Relaxed structures from a DFT study of a free-standing (101) film of 5 cation layers cut from tetragonal (P42/nmc) HfO2; indexed on a 3.6 × 3.6 × 5.2 Å cell, with 1 × (3 O replaced by 2 N) on each face per 45 Å² cell

They can include metastable forms, forms that only their symmetry keeps from distorting, and reference structures, such as a clean host or a free molecule. Many lattices were held, and may come from another functional. Learned potentials proposed many of the starting structures, and made any amorphous part.

A film (20 Hf, 4 N and 34 O atoms), relaxed in r2SCAN+rVV10:
58
Lattice="7.1306 0 0 3.5653 6.2695 0 0 0 27.4" pbc="T T F"
O 3.497 0.468 6.99
O 7.117 1.301 7.117
O 8.796 3.532 7.218
O 5.436 3.617 7.25
Hf 5.255 1.443 7.83
Hf 1.83 1.483 7.831
Hf 7.176 4.755 7.82
Hf 3.542 4.432 8
O 3.552 2.461 8.546
N 9.053 5.769 8.51
O 5.154 5.811 8.58
N 7.075 4.369 9.81
O 5.471 1.744 9.937
O 1.61 1.773 9.903
O 3.6 4.427 9.992
Hf 8.878 5.626 10.561
Hf 5.369 5.556 10.685
Hf 3.547 2.501 10.791
Hf 7.109 2.581 10.87
O 3.539 0.386 11.106
O 7.132 0.274 11.387
O 8.955 3.722 11.596
O 5.292 3.708 11.683
O 3.525 2.307 12.832
O 7.142 2.399 12.901
O 8.854 5.862 13.039
O 5.389 5.852 13.075
Hf 7.098 0.429 13.594
Hf 8.921 3.607 13.639
Hf 3.557 0.462 13.761
Hf 5.381 3.64 13.807
O 3.524 4.486 14.325
O 7.189 4.476 14.362
O 5.336 1.67 14.498
O 1.82 1.761 14.569
O 7.185 0.36 15.718
O 3.522 0.347 15.804
O 5.345 3.794 16.014
O 8.938 3.683 16.294
Hf 5.368 1.489 16.53
Hf 1.799 1.568 16.609
Hf 3.543 4.782 16.715
Hf 7.165 4.712 16.839
O 5.312 5.911 17.408
O 3.736 2.295 17.498
O 7.006 2.324 17.463
N 8.967 5.969 17.59
O 3.757 4.527 18.82
O 1.795 1.607 18.854
N 6.989 4.569 18.89
Hf 5.37 5.906 19.4
Hf 3.516 2.586 19.569
Hf 7.222 2.625 19.569
Hf 8.866 5.583 19.581
O 7.041 0.451 20.15
O 3.68 0.536 20.183
O 5.36 2.767 20.283
O 8.98 3.601 20.41

A film (20 Hf, 4 N and 34 O atoms), relaxed in r2SCAN+rVV10:
58
Lattice="7.1306 0 0 3.5653 6.2695 0 0 0 27.4" pbc="T T F"
N 7.224 0.248 6.993
O 3.631 1.026 7.061
O 9.066 3.428 7.146
O 5.339 3.486 7.143
Hf 3.63 4.562 7.634
Hf 1.753 1.309 7.749
Hf 5.496 1.267 7.768
Hf 7.208 4.29 7.966
O 7.156 2.365 8.457
O 8.827 5.545 8.547
O 5.696 5.669 8.605
O 3.853 4.065 9.587
O 1.933 1.778 9.838
N 5.187 1.513 9.909
O 7.229 4.265 10.026
Hf 7.021 2.233 10.604
Hf 5.327 5.366 10.604
Hf 8.774 5.708 10.656
O 7.182 0.113 10.809
Hf 3.573 2.429 10.843
O 3.374 0.188 11.378
O 5.4 3.567 11.652
O 9.324 3.933 11.662
O 7.573 2.054 12.581
O 8.938 6.236 12.886
O 3.617 2.287 12.973
O 5.146 5.78 13.078
Hf 8.866 3.433 13.548
Hf 3.435 0.299 13.576
Hf 5.153 3.714 13.708
Hf 7.057 0.489 13.858
O 7.138 4.424 13.869
O 3.342 4.512 14.396
O 5.73 1.978 14.605
O 1.81 1.64 14.688
O 3.929 0.177 15.572
O 5.35 4.124 15.907
O 7.058 0.347 15.953
O 8.744 3.87 16.214
Hf 5.249 1.545 16.532
Hf 1.607 1.805 16.728
Hf 3.511 4.632 16.68
Hf 7.042 4.842 16.827
N 3.586 2.502 17.354
O 5.51 6.153 17.417
O 6.86 2.543 17.513
O 8.763 6.091 17.748
O 3.728 4.783 18.766
O 1.636 1.754 18.908
O 6.845 4.709 18.902
Hf 5.288 6.087 19.408
Hf 3.397 2.798 19.535
Hf 7.145 2.798 19.696
Hf 8.84 5.772 19.744
O 6.952 0.635 20.23
O 3.573 0.661 20.17
O 5.242 3.022 20.3
N 8.864 3.832 20.407

A film (20 Hf, 4 N and 34 O atoms), relaxed in r2SCAN+rVV10:
58
Lattice="7.1306 0 0 3.5653 6.2695 0 0 0 27.5" pbc="T T F"
O 3.526 0.266 7.006
O 7.07 1.056 7.085
O 5.401 3.362 7.148
O 8.696 3.412 7.222
Hf 6.976 4.547 7.727
Hf 1.787 1.285 7.831
Hf 5.254 1.283 7.845
Hf 3.484 4.289 8.021
O 3.543 2.319 8.474
N 5.092 5.593 8.526
O 8.977 5.555 8.567
O 6.908 4.003 9.635
N 5.526 1.511 9.947
O 1.629 1.755 9.877
O 3.434 4.235 10.059
Hf 5.358 5.366 10.536
Hf 3.679 2.216 10.65
Hf 9.053 5.686 10.709
O 3.517 0.095 10.838
Hf 7.133 2.4 10.928
O 0.204 0.163 11.419
O 5.307 3.572 11.695
O 8.514 3.91 11.7
O 3.108 2.03 12.604
O 8.888 6.233 12.897
O 7.095 2.275 13.047
O 5.515 5.796 13.231
Hf 8.958 3.429 13.598
Hf 7.228 0.286 13.665
Hf 5.56 3.736 13.757
Hf 3.639 0.485 13.892
O 3.552 4.39 13.984
O 7.385 4.542 14.41
O 4.973 1.969 14.616
O 1.806 1.704 14.787
O 6.774 0.159 15.635
O 3.648 0.372 16.014
O 5.416 4.061 16.002
O 8.998 3.882 16.428
Hf 5.417 1.603 16.561
Hf 2.078 1.801 16.821
Hf 7.167 4.743 16.825
Hf 3.659 4.779 16.929
O 7.087 2.448 17.466
O 5.175 6.151 17.477
N 3.872 2.564 17.606
O 9.105 6.183 17.812
N 7.009 4.78 18.883
O 1.854 1.783 19.009
O 3.768 4.751 19.037
Hf 5.393 6.076 19.471
Hf 7.242 2.825 19.613
Hf 3.592 2.761 19.684
Hf 8.9 5.772 19.749
O 7.027 0.688 20.236
O 3.741 0.696 20.32
O 5.427 3.013 20.415
O 8.953 3.812 20.494
